Relaxed structures from a DFT study of interstitial B at the 30° Shockley partial in Si (Fd-3m)

They can include metastable forms and reference structures, such as a clean host or a free molecule. Learned potentials proposed many of the starting structures, and made any amorphous part.

The defect in the dipole's cell (BSi576, net moment 1 μB), relaxed in r2SCAN:
577
Lattice="20.5541 -18.8822 0.9265 19.5229 18.8822 -0.7957 0 0 15.3992" pbc="T T T"
Si 11.991 9.034 -0.317
Si 27.571 9.81 -0.276
Si 16.498 5.888 -0.151
Si 25.384 6.67 -0.174
Si 25.362 9.018 -0.185
Si 14.23 9.817 -0.205
Si 14.255 12.187 -0.188
Si 16.548 3.532 -0.083
Si 23.222 3.527 -0.065
Si 23.173 5.88 -0.124
Si 18.723 6.667 -0.122
Si 18.706 9.024 -0.139
Si 20.929 9.806 -0.135
Si 20.94 12.163 -0.108
Si 23.159 12.949 -0.134
Si 16.5 12.955 -0.118
Si 23.195 15.306 -0.069
Si 21.015 2.739 -0.041
Si 16.558 15.313 -0.048
Si 18.801 16.106 -0.02
Si 12.379 -0.413 0.141
Si 18.921 -0.398 0.082
Si 14.55 0.388 0.069
Si 21.129 0.386 0.061
Si 12.422 -2.781 0.266
Si 25.756 -2.744 0.262
Si 28.09 -6.654 0.407
Si 10.289 -6.04 0.432
Si 10.284 -3.73 0.435
Si 8.05 -6.737 0.549
Si 30.325 -5.83 0.511
Si 30.335 -3.439 0.456
Si 5.878 -2.771 0.667
Si 32.601 -2.707 0.831
Si 5.955 -0.391 0.842
Si 3.793 0.411 0.932
Si 39.552 -0.408 1.061
Si 37.359 0.395 1.111
Si 4.064 2.766 1.159
Si 6.332 3.531 1.242
Si 32.817 -0.363 1.265
Si 6.376 5.897 1.319
Si 33.112 3.608 1.43
Si 33.132 5.945 1.477
Si 8.625 6.65 1.519
Si 28.693 6.722 1.609
Si 28.685 9.058 1.631
Si 10.875 9.843 1.582
Si 9.185 -0.625 1.717
Si 10.948 2.694 1.682
Si 30.903 2.875 1.663
Si 13.135 5.881 1.681
Si 26.498 5.902 1.746
Si 15.356 9.031 1.732
Si 24.251 9.802 1.749
Si 13.172 3.517 1.764
Si 26.536 3.551 1.805
Si 19.84 5.882 1.812
Si 15.366 6.669 1.758
Si 22.057 6.665 1.8
Si 22.035 9.018 1.787
Si 17.59 9.808 1.782
Si 17.609 12.167 1.808
Si 24.253 12.15 1.774
Si 19.839 12.951 1.826
Si 17.675 2.744 1.865
Si 24.341 2.747 1.864
Si 19.891 3.527 1.871
Si 19.892 15.308 1.895
Si 22.117 16.106 1.88
Si 15.597 -0.4 2.042
Si 22.266 -0.399 1.988
Si 28.825 -0.374 1.985
Si 11.245 0.367 2.038
Si 17.802 0.391 2.003
Si 24.468 0.393 1.954
Si 17.967 -16.119 2.093
Si 20.191 -15.32 2.077
Si 20.239 -12.963 2.148
Si 20.178 -3.535 2.116
Si 15.726 -2.755 2.129
Si 22.395 -2.752 2.123
Si 15.82 -12.159 2.202
Si 22.468 -12.178 2.167
Si 15.821 -9.81 2.228
Si 22.485 -9.818 2.197
Si 18.037 -9.027 2.192
Si 24.718 -9.038 2.246
Si 18.015 -6.674 2.18
Si 24.708 -6.676 2.225
Si 13.57 -5.907 2.242
Si 20.232 -5.89 2.171
Si 13.527 -3.554 2.192
Si 26.903 -3.524 2.226
Si 11.386 -9.066 2.346
Si 26.94 -5.887 2.305
Si 9.17 -2.886 2.326
Si 29.127 -2.702 2.312
Si 30.892 0.616 2.275
Si 29.2 -9.848 2.404
Si 11.375 -6.728 2.369
Si 31.451 -6.656 2.467
Si 6.941 -5.955 2.491
Si 6.96 -3.617 2.541
Si 33.701 -5.904 2.659
Si 33.75 -3.54 2.73
Si 7.253 0.364 2.697
Si 36.017 -2.775 2.814
Si 2.732 -0.407 2.849
Si 0.548 0.4 2.895
Si 36.294 -0.42 3.029
Si 34.128 0.384 3.107
Si 7.475 2.706 3.151
Si 34.201 2.764 3.301
Si 32.027 6.718 3.42
Si 9.745 3.433 3.538
Si 29.788 3.724 3.545
Si 9.751 5.825 3.478
Si 29.785 6.033 3.542
Si 11.993 9.029 3.533
Si 11.986 6.649 3.58
Si 14.233 9.809 3.647
Si 27.572 9.828 3.575
Si 14.316 2.737 3.731
Si 27.649 2.774 3.727
Si 16.492 5.887 3.702
Si 23.174 5.887 3.725
Si 18.72 6.666 3.73
Si 25.382 6.683 3.673
Si 18.705 9.024 3.712
Si 25.363 9.032 3.665
Si 20.93 9.808 3.717
Si 14.259 12.175 3.666
Si 20.944 12.165 3.743
Si 16.501 12.949 3.736
Si 23.167 12.952 3.716
Si 21.017 2.743 3.806
Si 16.541 3.528 3.771
Si 23.222 3.534 3.78
Si 16.559 15.307 3.807
Si 23.214 15.31 3.78
Si 18.798 16.104 3.834
Si 18.948 -0.396 3.923
Si 25.522 -0.396 3.924
Si 21.148 0.39 3.903
Si 27.694 0.408 3.874
Si 21.283 -16.115 3.991
Si 16.885 -15.315 4.04
Si 23.522 -15.32 4.019
Si 19.055 -2.749 4.03
Si 12.227 -0.428 4.048
Si 14.441 0.387 3.951
Si 16.917 -12.958 4.108
Si 23.576 -12.961 4.094
Si 19.137 -12.172 4.083
Si 19.145 -9.815 4.113
Si 21.369 -9.032 4.119
Si 21.35 -6.676 4.105
Si 16.903 -5.892 4.106
Si 23.576 -5.896 4.135
Si 16.848 -3.54 4.054
Si 23.524 -3.54 4.071
Si 12.416 -2.774 4.123
Si 25.744 -2.743 4.112
Si 25.818 -12.185 4.161
Si 12.508 -9.833 4.242
Si 25.843 -9.818 4.184
Si 14.713 -9.029 4.163
Si 14.693 -6.68 4.155
Si 28.083 -9.037 4.302
Si 28.092 -6.657 4.255
Si 10.244 -5.913 4.291
Si 10.226 -3.553 4.299
Si 30.346 -3.45 4.295
Si 8.041 -6.714 4.402
Si 30.331 -5.838 4.354
Si 5.919 -2.796 4.514
Si 6.129 -0.432 4.639
Si 32.634 -2.738 4.651
Si 3.919 0.39 4.748
Si 30.942 0.617 4.739
Si 39.529 -0.411 4.936
Si 32.999 -0.408 5.001
Si 37.352 0.397 4.986
Si 4.082 2.755 5.003
Si 6.345 3.52 5.078
Si 33.139 3.614 5.248
Si 6.383 5.889 5.161
Si 33.141 5.952 5.319
Si 30.935 2.877 5.369
Si 8.629 6.647 5.365
Si 10.875 9.842 5.431
Si 10.921 2.681 5.547
Si 13.125 5.871 5.536
Si 28.675 6.761 5.481
Si 28.677 9.086 5.493
Si 13.156 3.502 5.619
Si 26.525 3.557 5.639
Si 26.49 5.91 5.594
Si 15.359 6.664 5.612
Si 15.353 9.028 5.588
Si 22.036 9.017 5.639
Si 17.588 9.806 5.635
Si 24.251 9.801 5.602
Si 24.249 12.148 5.631
Si 28.994 -0.348 5.723
Si 17.682 2.746 5.714
Si 24.331 2.751 5.713
Si 19.897 3.529 5.722
Si 19.843 5.883 5.662
Si 22.059 6.665 5.652
Si 17.609 12.166 5.661
Si 19.84 12.953 5.677
Si 19.894 15.311 5.745
Si 22.122 16.108 5.725
Si 17.829 0.394 5.832
Si 24.422 0.397 5.83
Si 17.968 -16.116 5.944
Si 20.191 -15.316 5.93
Si 15.633 -0.4 5.851
Si 22.233 -0.401 5.858
Si 20.239 -12.959 6
Si 15.828 -12.154 6.046
Si 22.467 -12.171 6.019
Si 22.487 -9.812 6.048
Si 18.039 -9.025 6.043
Si 18.014 -6.672 6.034
Si 20.23 -5.89 6.024
Si 13.534 -3.555 6.042
Si 20.174 -3.536 5.969
Si 15.732 -2.753 5.972
Si 22.389 -2.753 5.976
Si 11.09 0.348 5.989
Si 15.823 -9.806 6.078
Si 24.721 -9.031 6.097
Si 24.716 -6.667 6.074
Si 13.577 -5.907 6.085
Si 26.919 -3.506 6.069
Si 29.156 -2.684 6.143
Si 11.386 -9.064 6.17
Si 11.379 -6.728 6.171
Si 26.95 -5.875 6.15
Si 29.201 -9.852 6.253
Si 31.45 -6.658 6.316
Si 9.144 -2.875 6.307
Si 6.938 -5.963 6.359
Si 6.944 -3.625 6.427
Si 33.7 -5.911 6.51
Si 33.751 -3.55 6.579
Si 36.012 -2.775 6.665
Si 2.768 -0.404 6.663
Si 0.57 0.397 6.731
Si 7.092 0.393 6.651
Si 36.245 -0.415 6.889
Si 34.071 0.402 6.947
Si 9.142 -0.623 6.962
Si 7.447 2.724 7.022
Si 34.185 2.767 7.141
Si 29.808 3.646 7.309
Si 9.744 5.832 7.333
Si 32.027 6.724 7.261
Si 9.731 3.443 7.395
Si 29.806 5.976 7.356
Si 11.982 6.652 7.432
Si 11.991 9.033 7.385
Si 27.571 9.812 7.446
Si 25.381 6.675 7.529
Si 25.361 9.022 7.518
Si 14.23 9.817 7.502
Si 14.254 12.187 7.526
Si 27.794 0.438 7.625
Si 14.329 2.737 7.578
Si 27.648 2.791 7.557
Si 16.548 3.533 7.619
Si 23.224 3.53 7.637
Si 16.498 5.89 7.552
Si 23.172 5.883 7.581
Si 18.723 6.668 7.581
Si 18.705 9.025 7.564
Si 20.929 9.807 7.568
Si 20.939 12.164 7.596
Si 23.158 12.95 7.57
Si 16.498 12.956 7.588
Si 23.193 15.306 7.635
Si 25.599 -0.389 7.73
Si 21.017 2.741 7.66
Si 16.555 15.315 7.663
Si 18.797 16.108 7.686
Si 21.285 -16.116 7.84
Si 12.379 -0.412 7.843
Si 18.92 -0.396 7.79
Si 14.55 0.389 7.771
Si 21.127 0.388 7.775
Si 16.876 -15.318 7.888
Si 23.526 -15.324 7.862
Si 23.579 -12.964 7.94
Si 19.134 -12.173 7.934
Si 16.842 -3.536 7.907
Si 23.532 -3.533 7.918
Si 19.051 -2.75 7.884
Si 16.913 -12.961 7.956
Si 25.822 -12.192 8.007
Si 19.146 -9.816 7.964
Si 25.844 -9.822 8.032
Si 14.709 -9.03 8.013
Si 21.37 -9.031 7.97
Si 14.684 -6.681 8.008
Si 21.355 -6.673 7.955
Si 16.895 -5.89 7.958
Si 23.581 -5.891 7.983
Si 12.422 -2.78 7.967
Si 25.757 -2.738 7.953
Si 12.495 -9.814 8.091
Si 28.083 -9.038 8.15
Si 28.092 -6.657 8.103
Si 10.289 -6.038 8.136
Si 10.284 -3.729 8.137
Si 30.343 -3.446 8.138
Si 30.33 -5.838 8.204
Si 8.05 -6.735 8.261
Si 5.878 -2.774 8.372
Si 32.628 -2.758 8.501
Si 5.952 -0.392 8.548
Si 3.788 0.41 8.641
Si 39.526 -0.405 8.784
Si 37.323 0.391 8.847
Si 33.012 -0.437 8.851
Si 4.063 2.765 8.863
Si 6.331 3.531 8.943
Si 6.375 5.897 9.02
Si 30.954 0.584 9.054
Si 33.126 3.594 9.099
Si 30.891 2.919 9.212
Si 33.13 5.937 9.162
Si 8.624 6.651 9.22
Si 28.713 6.685 9.334
Si 28.695 9.032 9.347
Si 10.873 9.846 9.282
Si 9.186 -0.625 9.418
Si 10.948 2.694 9.382
Si 13.134 5.881 9.383
Si 26.504 5.901 9.443
Si 15.355 9.033 9.439
Si 13.172 3.518 9.464
Si 26.542 3.554 9.496
Si 19.841 5.881 9.514
Si 15.365 6.67 9.461
Si 22.058 6.664 9.505
Si 22.037 9.017 9.49
Si 17.588 9.81 9.485
Si 24.253 9.799 9.453
Si 24.254 12.148 9.476
Si 17.605 12.17 9.513
Si 19.835 12.954 9.529
Si 28.848 -0.402 9.579
Si 17.678 2.744 9.567
Si 24.351 2.744 9.562
Si 19.895 3.526 9.574
Si 19.886 15.311 9.601
Si 22.112 16.107 9.583
Si 15.597 -0.401 9.745
Si 22.287 -0.398 9.695
Si 11.245 0.368 9.739
Si 17.802 0.391 9.709
Si 24.498 0.391 9.666
Si 17.953 -16.121 9.796
Si 20.182 -15.323 9.779
Si 20.181 -3.535 9.817
Si 15.725 -2.756 9.831
Si 22.4 -2.751 9.825
Si 20.235 -12.965 9.85
Si 15.819 -12.165 9.896
Si 22.466 -12.178 9.868
Si 15.82 -9.814 9.926
Si 22.486 -9.817 9.897
Si 18.036 -9.029 9.891
Si 24.719 -9.036 9.945
Si 18.016 -6.675 9.88
Si 24.712 -6.672 9.924
Si 13.57 -5.91 9.944
Si 20.234 -5.89 9.872
Si 13.527 -3.556 9.894
Si 26.907 -3.516 9.919
Si 11.388 -9.073 10.049
Si 26.946 -5.882 10
Si 9.17 -2.885 10.028
Si 29.148 -2.72 10.003
Si 29.199 -9.847 10.105
Si 11.375 -6.733 10.072
Si 31.447 -6.652 10.171
Si 6.943 -5.958 10.201
Si 6.962 -3.619 10.246
Si 33.692 -5.89 10.371
Si 7.256 0.366 10.396
Si 33.73 -3.52 10.459
Si 35.999 -2.767 10.521
Si 2.717 -0.406 10.558
Si 0.527 0.399 10.611
Si 36.193 -0.406 10.769
Si 33.99 0.38 10.871
Si 7.476 2.707 10.851
Si 34.158 2.755 11.005
Si 32.035 6.693 11.118
Si 30.403 0.944 11.229
Si 9.746 3.435 11.237
Si 9.751 5.827 11.178
Si 29.827 5.919 11.247
Si 11.99 9.034 11.235
Si 29.839 3.549 11.279
Si 11.986 6.652 11.28
Si 27.583 9.806 11.286
Si 14.316 2.736 11.431
Si 27.636 2.774 11.429
Si 16.492 5.885 11.402
Si 23.181 5.881 11.427
Si 18.719 6.666 11.43
Si 25.392 6.672 11.377
Si 18.705 9.023 11.412
Si 25.368 9.022 11.367
Si 14.228 9.818 11.351
Si 20.929 9.807 11.416
Si 14.249 12.189 11.376
Si 20.944 12.165 11.442
Si 16.493 12.958 11.439
Si 23.167 12.951 11.416
Si 21.026 2.741 11.506
Si 16.542 3.527 11.47
Si 23.234 3.527 11.483
Si 16.543 15.318 11.515
Si 23.215 15.309 11.479
Si 18.784 16.107 11.537
Si 18.957 -0.398 11.625
Si 25.6 -0.403 11.62
Si 21.162 0.388 11.608
Si 27.817 0.421 11.607
Si 21.273 -16.115 11.695
Si 16.856 -15.325 11.739
Si 23.515 -15.32 11.721
Si 19.056 -2.752 11.731
Si 12.226 -0.43 11.748
Si 14.439 0.386 11.651
Si 16.903 -12.968 11.808
Si 23.574 -12.961 11.795
Si 19.126 -12.178 11.783
Si 19.141 -9.82 11.813
Si 21.366 -9.034 11.819
Si 21.352 -6.676 11.805
Si 16.901 -5.897 11.806
Si 23.58 -5.894 11.835
Si 16.848 -3.543 11.754
Si 23.534 -3.537 11.771
Si 12.416 -2.776 11.824
Si 25.76 -2.747 11.816
Si 25.816 -12.185 11.861
Si 12.507 -9.853 11.941
Si 25.842 -9.817 11.884
Si 14.71 -9.041 11.863
Si 14.691 -6.689 11.856
Si 28.081 -9.035 12.002
Si 28.089 -6.654 11.956
Si 10.245 -5.918 11.992
Si 10.226 -3.557 12
Si 30.337 -3.443 12.013
Si 8.047 -6.729 12.107
Si 30.323 -5.833 12.056
Si 5.919 -2.793 12.213
Si 6.132 -0.43 12.335
Si 32.59 -2.669 12.368
Si 3.924 0.392 12.443
Si 39.482 -0.406 12.647
Si 37.286 0.396 12.714
Si 4.082 2.756 12.701
Si 32.719 -0.303 12.79
Si 6.345 3.522 12.776
Si 6.384 5.89 12.86
Si 33.094 3.569 12.972
Si 33.117 5.914 13.028
B 30.919 0.587 13.057
Si 8.629 6.65 13.064
Si 10.873 9.849 13.131
Si 10.921 2.681 13.246
Si 30.945 2.656 13.212
Si 13.125 5.871 13.235
Si 28.71 6.685 13.187
Si 28.694 9.03 13.192
Si 13.156 3.502 13.318
Si 26.502 5.894 13.298
Si 15.359 6.663 13.31
Si 22.06 6.663 13.349
Si 15.353 9.026 13.284
Si 22.037 9.015 13.336
Si 17.587 9.807 13.332
Si 24.252 9.797 13.3
Si 24.25 12.145 13.328
Si 17.683 2.744 13.411
Si 24.341 2.74 13.418
Si 19.899 3.526 13.419
Si 26.532 3.544 13.36
Si 19.844 5.881 13.36
Si 17.609 12.166 13.357
Si 19.839 12.953 13.374
Si 19.893 15.31 13.44
Si 22.121 16.108 13.421
Si 15.632 -0.402 13.549
Si 29.124 -0.269 13.534
Si 17.828 0.391 13.528
Si 24.472 0.388 13.531
Si 17.941 -16.118 13.649
Si 20.173 -15.319 13.63
Si 22.266 -0.402 13.554
Si 20.231 -12.961 13.701
Si 22.463 -12.171 13.719
Si 22.488 -9.81 13.747
Si 18.031 -9.035 13.743
Si 18.011 -6.68 13.733
Si 20.229 -5.894 13.723
Si 13.534 -3.56 13.741
Si 20.177 -3.538 13.668
Si 15.73 -2.757 13.671
Si 22.394 -2.755 13.675
Si 11.09 0.348 13.688
Si 15.808 -12.178 13.751
Si 15.814 -9.824 13.779
Si 24.723 -9.026 13.797
Si 24.722 -6.659 13.776
Si 13.575 -5.914 13.784
Si 26.939 -3.484 13.778
Si 11.388 -9.078 13.869
Si 11.379 -6.74 13.869
Si 26.958 -5.859 13.853
Si 29.174 -2.637 13.865
Si 29.2 -9.848 13.953
Si 31.443 -6.649 14.02
Si 9.145 -2.875 14.005
Si 6.937 -5.962 14.053
Si 6.944 -3.624 14.123
Si 33.686 -5.877 14.213
Si 33.718 -3.503 14.29
Si 7.095 0.396 14.347
Si 35.989 -2.761 14.373
Si 2.773 -0.404 14.351
Si 0.578 0.399 14.413
Si 36.148 -0.4 14.625
Si 9.143 -0.622 14.66
Si 33.939 0.416 14.715
Si 7.449 2.726 14.72
Si 34.166 2.774 14.871
Si 9.745 5.833 15.032
Si 32.023 6.711 14.972
Si 9.732 3.444 15.093
Si 29.832 3.553 15.106
Si 29.823 5.906 15.091
Si 11.983 6.653 15.13
Si 14.329 2.736 15.276
Si 27.645 2.76 15.287
Si 27.825 0.411 15.391
Si 21.284 -16.115 15.533
Si 25.624 -0.396 15.454
Si 16.863 -15.32 15.6
Si 23.526 -15.323 15.558
Si 23.579 -12.963 15.637
Si 19.129 -12.175 15.635
Si 16.841 -3.539 15.605
Si 23.532 -3.536 15.619
Si 19.05 -2.752 15.581
Si 16.907 -12.964 15.662
Si 25.822 -12.191 15.705
Si 19.144 -9.818 15.663
Si 25.844 -9.821 15.731
Si 14.705 -9.038 15.713
Si 21.368 -9.032 15.669
Si 14.682 -6.687 15.707
Si 21.354 -6.675 15.654
Si 16.892 -5.894 15.657
Si 23.58 -5.892 15.683
Si 12.492 -9.825 15.792
Si 28.082 -9.036 15.85
